Relaxed surfaces of Zr6PdPb2 (P-62m)

Miller indices refer to the conventional cell with roughly a = 8.0 Å, c = 3.6 Å. A slab's termination, or an adsorbate's site, needn't be the most stable one. Unless it was free, the lattice is the bulk crystal's, which may come from another functional.

A (10-10) slab with Pb2Zr6 beyond the crystal's formula (Pb10Pd4Zr30), relaxed in r2SCAN:
44
Lattice="7.228 0 0 0 8.0687 0 0 0 31.3046" pbc="T T F"
Pb 5.421 4.077 7.386
Zr 1.807 4.122 7.562
Zr 0.083 1.915 8.22
Zr 3.531 1.915 8.22
Zr 3.622 5.519 9.444
Zr 7.22 5.519 9.444
Pb 5.421 8.019 9.641
Pb 1.807 7.974 9.712
Zr 1.807 3.034 10.431
Zr 5.421 2.988 10.473
Zr 3.646 0.777 12.114
Zr 7.196 0.777 12.114
Zr 5.421 6.043 12.105
Pd 3.615 4.032 12.233
Pd 7.227 4.032 12.233
Zr 1.807 6.052 12.157
Zr 1.807 2.985 13.943
Zr 5.421 2.963 13.942
Pb 1.807 8.038 14.457
Pb 5.421 8.011 14.473
Zr 0.011 5.597 14.956
Zr 3.603 5.597 14.956
Zr 0.011 1.563 16.349
Zr 3.603 1.563 16.349
Pb 1.807 4.003 16.847
Pb 5.421 3.976 16.831
Zr 1.807 7.019 17.361
Zr 5.421 6.998 17.362
Zr 1.807 2.017 19.148
Pd 3.615 8.066 19.072
Pd 7.227 8.066 19.072
Zr 5.421 2.009 19.2
Zr 3.646 4.811 19.19
Zr 7.196 4.811 19.19
Zr 5.421 7.022 20.832
Zr 1.807 7.068 20.873
Pb 1.807 3.94 21.592
Pb 5.421 3.985 21.664
Zr 3.622 1.484 21.861
Zr 7.22 1.484 21.861
Zr 0.083 5.949 23.084
Zr 3.531 5.949 23.084
Zr 1.807 0.088 23.743
Pb 5.421 0.043 23.919

A (10-10) slab with Pb2Zr2 beyond the crystal's formula (Pb6Pd2Zr14), relaxed in r2SCAN:
22
Lattice="3.614 0 0 0 8.0687 0 0 0 31.3046" pbc="T T F"
Pb 1.807 4.099 7.426
Zr 0 1.858 8.239
Zr 0 5.58 9.42
Pb 1.807 8.018 9.713
Zr 1.807 3.019 10.465
Zr 0 0.789 12.112
Zr 1.807 6.03 12.124
Pd 0 4.032 12.244
Zr 1.807 2.968 13.95
Pb 1.807 8.015 14.456
Zr 0 5.59 14.96
Zr 0 1.555 16.345
Pb 1.807 3.981 16.849
Zr 1.807 7.002 17.354
Pd 0 8.066 19.061
Zr 1.807 1.996 19.181
Zr 0 4.824 19.193
Zr 1.807 7.054 20.84
Pb 1.807 3.983 21.591
Zr 0 1.546 21.885
Zr 0 5.892 23.065
Pb 1.807 0.065 23.878

A (10-10) slab with Pb2Pd2Zr4 beyond the crystal's formula (Pb10Pd6Zr28), relaxed in r2SCAN:
44
Lattice="7.228 0 0 0 8.0687 0 0 0 31.3046" pbc="T T F"
Pb 5.421 4.118 7.295
Pd 1.807 4.072 7.658
Zr 0.072 2.08 8.309
Zr 3.542 2.08 8.309
Zr 0.052 5.407 9.397
Zr 3.562 5.407 9.397
Pb 1.807 7.974 9.641
Pb 5.421 7.982 9.588
Zr 5.421 3.003 10.452
Zr 1.807 3.007 10.568
Zr 3.637 0.767 12.082
Zr 7.205 0.767 12.082
Zr 1.807 6.03 12.128
Zr 5.421 6.05 12.11
Pd 3.636 4.019 12.264
Pd 7.206 4.019 12.264
Zr 1.807 2.976 13.969
Zr 5.421 2.965 13.957
Pb 1.807 8.025 14.438
Pb 5.421 8.016 14.454
Zr 0.009 5.592 14.956
Zr 3.605 5.592 14.956
Zr 0.009 1.558 16.348
Zr 3.605 1.558 16.348
Pb 1.807 3.991 16.867
Pb 5.421 3.982 16.851
Zr 1.807 7.01 17.336
Zr 5.421 6.999 17.348
Pd 3.636 8.053 19.041
Pd 7.206 8.053 19.041
Zr 1.807 1.996 19.177
Zr 5.421 2.016 19.194
Zr 3.637 4.801 19.223
Zr 7.205 4.801 19.223
Zr 1.807 7.041 20.737
Zr 5.421 7.037 20.852
Pb 1.807 3.939 21.663
Pb 5.421 3.947 21.717
Zr 0.052 1.373 21.907
Zr 3.562 1.373 21.907
Zr 0.072 6.115 22.995
Zr 3.542 6.115 22.995
Pd 1.807 0.038 23.647
Pb 5.421 0.084 24.009

A (10-10) slab with Pb4Zr2 beyond the crystal's formula (Pb6PdZr8), relaxed in r2SCAN:
15
Lattice="3.614 0 0 0 8.0687 0 0 0 25.4733" pbc="T T F"
Pb 1.807 7.247 7.454
Pb 1.807 3.987 7.938
Zr 0 1.662 8.683
Zr 0 5.569 9.97
Pb 1.807 8.016 10.47
Zr 1.807 2.998 10.96
Zr 0 0.809 12.737
Pd 0 4.007 12.737
Zr 1.807 5.988 12.737
Zr 1.807 2.998 14.513
Pb 1.807 8.016 15.003
Zr 0 5.569 15.504
Zr 0 1.662 16.791
Pb 1.807 3.987 17.535
Pb 1.807 7.247 18.019

A (10-10) slab with Pb6Zr6 beyond the crystal's formula (Pb10Pd2Zr18), relaxed in r2SCAN:
30
Lattice="7.228 0 0 0 8.0687 0 0 0 25.4733" pbc="T T F"
Pb 1.807 7.287 7.536
Zr 5.421 7.048 7.744
Pb 1.807 3.969 7.913
Pb 5.421 4.028 7.853
Zr 3.694 1.589 8.643
Zr 7.148 1.589 8.643
Zr 3.621 5.628 9.924
Zr 7.221 5.628 9.924
Pb 5.421 8.027 10.503
Pb 1.807 8.052 10.512
Zr 1.807 3.002 10.885
Zr 5.421 3.042 10.96
Zr 3.631 0.868 12.737
Zr 7.211 0.868 12.737
Pd 0.072 4.016 12.737
Pd 3.542 4.016 12.737
Zr 5.421 5.948 12.737
Zr 1.807 6.025 12.737
Zr 5.421 3.042 14.514
Zr 1.807 3.002 14.589
Pb 5.421 8.027 14.971
Pb 1.807 8.052 14.961
Zr 3.621 5.628 15.55
Zr 7.221 5.628 15.55
Zr 3.694 1.589 16.831
Zr 7.148 1.589 16.831
Pb 1.807 3.969 17.56
Pb 5.421 4.028 17.621
Zr 5.421 7.048 17.73
Pb 1.807 7.287 17.938

A (10-10) slab with Pb4PdZr4 beyond the crystal's formula (Pb6Pd2Zr10), relaxed in r2SCAN:
18
Lattice="3.614 0 0 0 8.0687 0 0 0 27.5431" pbc="T T F"
Pb 1.807 0.038 7.641
Pb 0 5.391 7.556
Zr 1.807 2.881 8.591
Zr 0 0.879 10.33
Pd 0 4.063 10.255
Zr 1.807 6.132 10.328
Zr 1.807 3.09 12.018
Pb 1.807 0.064 12.642
Zr 0 5.701 13.026
Zr 0 1.666 14.517
Pb 1.807 4.099 14.901
Zr 1.807 7.124 15.525
Zr 1.807 2.098 17.216
Zr 0 4.914 17.213
Pd 0 0.028 17.288
Zr 1.807 6.915 18.952
Pb 1.807 4.072 19.902
Pb 0 1.357 19.987
